Relaxed structures from a DFT study of SiOH adsorbed on Ru(10-11)

They can include metastable forms and reference structures, such as a clean host or a free molecule. Learned potentials proposed many of the starting structures, and made any amorphous part.

A slab (HORu56Si), relaxed in rev-vdW-DF2 with the first 28 atoms held:
59
Lattice="9.7555 0 0 -4.8777 9.4871 0 0 0 22.5" pbc="T T F"
Ru 3.493 0 6
Ru 8.371 1.355 6
Ru 3.493 2.711 6
Ru -1.385 4.066 6
Ru 3.493 5.421 6
Ru -1.385 6.777 6
Ru 3.493 8.132 6
Ru 0.866 0 6.343
Ru 5.743 1.355 6.343
Ru 0.866 2.711 6.343
Ru 5.744 4.066 6.343
Ru 0.866 5.421 6.343
Ru 5.744 6.777 6.343
Ru 0.866 8.132 6.343
Ru 7.241 0 8.058
Ru 2.363 1.355 8.058
Ru 7.241 2.711 8.058
Ru 2.363 4.066 8.058
Ru -2.515 5.421 8.058
Ru 2.363 6.777 8.058
Ru -2.515 8.132 8.058
Ru 4.614 0 8.401
Ru -0.264 1.355 8.401
Ru 4.614 2.711 8.401
Ru -0.264 4.066 8.401
Ru 4.614 5.421 8.401
Ru -0.264 6.777 8.401
Ru 4.614 8.132 8.401
Ru 6.096 1.372 10.129
Ru 6.096 4.065 10.127
Ru 1.231 5.436 10.131
Ru -3.645 9.486 10.13
Ru 1.229 2.716 10.165
Ru 6.095 6.782 10.155
Ru 1.217 8.142 10.152
Ru 8.352 0.02 10.495
Ru 3.471 1.361 10.479
Ru 8.352 2.717 10.501
Ru 3.473 4.071 10.48
Ru -1.405 5.412 10.497
Ru 3.472 6.793 10.482
Ru -1.403 8.128 10.485
Ru 4.997 0.01 12.14
Ru 5.013 2.718 12.141
Ru 4.999 5.424 12.141
Ru 0.129 6.793 12.141
Ru 5.008 8.129 12.142
Ru 0.158 1.35 12.185
Ru 0.162 4.084 12.18
Ru 2.383 2.716 12.439
Ru 2.345 5.44 12.424
Ru -2.542 6.786 12.428
Ru 2.336 8.133 12.427
Ru -2.533 9.484 12.425
Ru 7.19 1.308 12.481
Ru 7.192 4.125 12.482
Si -1.053 2.713 13.783
O -0.896 2.671 15.425
H -1.44 3.282 15.95

A slab (HORu56Si), relaxed in rev-vdW-DF2 with the first 28 atoms held:
59
Lattice="9.7555 0 0 -4.8777 9.4871 0 0 0 22.5" pbc="T T F"
Ru 3.493 0 6
Ru 8.371 1.355 6
Ru 3.493 2.711 6
Ru -1.385 4.066 6
Ru 3.493 5.421 6
Ru -1.385 6.777 6
Ru 3.493 8.132 6
Ru 0.866 0 6.343
Ru 5.743 1.355 6.343
Ru 0.866 2.711 6.343
Ru 5.744 4.066 6.343
Ru 0.866 5.421 6.343
Ru 5.744 6.777 6.343
Ru 0.866 8.132 6.343
Ru 7.241 0 8.058
Ru 2.363 1.355 8.058
Ru 7.241 2.711 8.058
Ru 2.363 4.066 8.058
Ru -2.515 5.421 8.058
Ru 2.363 6.777 8.058
Ru -2.515 8.132 8.058
Ru 4.614 0 8.401
Ru -0.264 1.355 8.401
Ru 4.614 2.711 8.401
Ru -0.264 4.066 8.401
Ru 4.614 5.421 8.401
Ru -0.264 6.777 8.401
Ru 4.614 8.132 8.401
Ru 1.231 0.015 10.131
Ru 6.111 4.065 10.13
Ru 1.218 5.438 10.13
Ru 1.218 8.131 10.128
Ru 6.096 1.36 10.154
Ru 1.217 2.721 10.152
Ru 6.106 6.782 10.165
Ru 3.473 1.372 10.482
Ru 8.352 2.706 10.484
Ru 3.474 4.086 10.495
Ru -1.406 5.427 10.479
Ru 3.474 6.783 10.501
Ru -1.405 8.137 10.48
Ru 3.473 9.477 10.498
Ru 4.999 0.003 12.141
Ru 0.13 1.371 12.141
Ru 5.008 2.708 12.142
Ru 0.119 4.076 12.14
Ru 0.135 6.783 12.141
Ru 5.036 5.415 12.184
Ru 5.039 8.149 12.181
Ru 2.346 0.018 12.424
Ru 7.214 1.366 12.428
Ru 2.337 2.712 12.427
Ru 7.222 4.063 12.425
Ru -2.495 6.782 12.438
Ru 2.312 5.373 12.48
Ru 2.313 8.191 12.487
Si 3.82 6.782 13.783
O 3.913 6.803 15.43
H 4.394 6.08 15.866

A slab (HORu56Si), relaxed in rev-vdW-DF2 with the first 28 atoms held:
59
Lattice="9.7555 0 0 -4.8777 9.4871 0 0 0 22.5" pbc="T T F"
Ru 3.493 0 6
Ru 8.371 1.355 6
Ru 3.493 2.711 6
Ru -1.385 4.066 6
Ru 3.493 5.421 6
Ru -1.385 6.777 6
Ru 3.493 8.132 6
Ru 0.866 0 6.343
Ru 5.743 1.355 6.343
Ru 0.866 2.711 6.343
Ru 5.744 4.066 6.343
Ru 0.866 5.421 6.343
Ru 5.744 6.777 6.343
Ru 0.866 8.132 6.343
Ru 7.241 0 8.058
Ru 2.363 1.355 8.058
Ru 7.241 2.711 8.058
Ru 2.363 4.066 8.058
Ru -2.515 5.421 8.058
Ru 2.363 6.777 8.058
Ru -2.515 8.132 8.058
Ru 4.614 0 8.401
Ru -0.264 1.355 8.401
Ru 4.614 2.711 8.401
Ru -0.264 4.066 8.401
Ru 4.614 5.421 8.401
Ru -0.264 6.777 8.401
Ru 4.614 8.132 8.401
Ru 1.229 2.709 10.141
Ru 6.106 4.075 10.149
Ru 6.107 6.783 10.149
Ru 1.228 8.149 10.14
Ru 1.217 0.005 10.155
Ru 6.097 1.365 10.155
Ru 1.235 5.428 10.186
Ru 8.353 0.001 10.503
Ru 3.476 1.362 10.502
Ru 8.346 2.707 10.479
Ru 3.476 4.062 10.471
Ru -1.388 5.424 10.481
Ru 3.474 6.789 10.476
Ru -1.411 8.145 10.476
Ru 5.012 5.424 12.135
Ru 5.015 0.022 12.15
Ru 0.138 1.349 12.152
Ru 5.001 2.722 12.153
Ru 0.094 4.045 12.164
Ru 0.09 6.813 12.161
Ru 5.002 8.131 12.154
Ru 7.22 1.374 12.431
Ru 2.349 2.683 12.428
Ru 7.201 4.07 12.434
Ru -2.556 6.783 12.432
Ru 2.349 8.173 12.431
Ru -2.535 9.479 12.431
Ru 2.438 5.425 12.483
Si 0.596 5.446 13.999
O 0.394 5.492 15.628
H 0.321 4.653 16.113
